Relaxed structures: CrRu2Sn

In CrRu2Sn, every Sn atom was replaced by Si, In or Pb. Each began in the structure of CrRu2Sn, and the atoms and the lattice relaxed within its symmetry.

CrRu2Sn (R-3m), spin-polarized, relaxed in PBEsol:
{"group": "R-3m", "cell": {"a": 4.352, "c": 10.64}, "sites": [["Cr", "3a", 0, 0, 0], ["Ru", "6c", 0, 0, 0.25], ["Sn", "3b", 0, 0, 0.5]]}

CrRu2Sn (R-3m), spin-polarized, relaxed in HSE06:
{"group": "R-3m", "cell": {"a": 4.366, "c": 10.696}, "sites": [["Cr", "3a", 0, 0, 0], ["Ru", "6c", 0, 0, 0.2502], ["Sn", "3b", 0, 0, 0.5]]}

CrRu2Si (R-3m), spin-polarized, relaxed in PBEsol:
{"group": "R-3m", "cell": {"a": 4.142, "c": 10.113}, "sites": [["Cr", "3a", 0, 0, 0], ["Ru", "6c", 0, 0, 0.2501], ["Si", "3b", 0, 0, 0.5]]}

CrRu2Si (R-3m), spin-polarized, relaxed in r2SCAN:
{"group": "R-3m", "cell": {"a": 4.159, "c": 10.17}, "sites": [["Cr", "3a", 0, 0, 0], ["Ru", "6c", 0, 0, 0.25], ["Si", "3b", 0, 0, 0.5]]}

CrRu2Si (R-3m), spin-polarized, relaxed in HSE06:
{"group": "R-3m", "cell": {"a": 4.146, "c": 10.147}, "sites": [["Cr", "3a", 0, 0, 0], ["Ru", "6c", 0, 0, 0.2501], ["Si", "3b", 0, 0, 0.5]]}

CrRu2In (R-3m), spin-polarized, not the ground state, relaxed in HSE06 (doubtful):
{"group": "R-3m", "cell": {"a": 4.398, "c": 21.559}, "sites": [["Cr", "3a", 0, 0, 0], ["Cr", "3b", 0, 0, 0.5], ["In", "6c", 0, 0, 0.2513], ["Ru", "6c", 0, 0, 0.1265], ["Ru", "6c", 0, 0, 0.3756]]}

CrRu2Pb (R-3m), spin-polarized, relaxed in r2SCAN:
{"group": "R-3m", "cell": {"a": 4.449, "c": 10.886}, "sites": [["Cr", "3a", 0, 0, 0], ["Pb", "3b", 0, 0, 0.5], ["Ru", "6c", 0, 0, 0.2501]]}

CrRu2Pb (R-3m), spin-polarized, relaxed in HSE06:
{"group": "R-3m", "cell": {"a": 4.434, "c": 10.866}, "sites": [["Cr", "3a", 0, 0, 0], ["Pb", "3b", 0, 0, 0.5], ["Ru", "6c", 0, 0, 0.2503]]}

CrRu2Pb (R-3m), held on the lattice of CrRu2Sn, spin-polarized, relaxed in PBEsol:
{"group": "R-3m", "cell": {"a": 4.352, "c": 10.64}, "sites": [["Cr", "3a", 0, 0, 0], ["Pb", "3b", 0, 0, 0.5], ["Ru", "6c", 0, 0, 0.2499]]}

CrRu2Pb (R-3m), held on the lattice of CrRu2Sn, spin-polarized, relaxed in r2SCAN:
{"group": "R-3m", "cell": {"a": 4.378, "c": 10.713}, "sites": [["Cr", "3a", 0, 0, 0], ["Pb", "3b", 0, 0, 0.5], ["Ru", "6c", 0, 0, 0.25]]}

CrRu2Pb (R-3m), held on the lattice of CrRu2Sn, spin-polarized, relaxed in HSE06:
{"group": "R-3m", "cell": {"a": 4.366, "c": 10.695}, "sites": [["Cr", "3a", 0, 0, 0], ["Pb", "3b", 0, 0, 0.5], ["Ru", "6c", 0, 0, 0.2501]]}
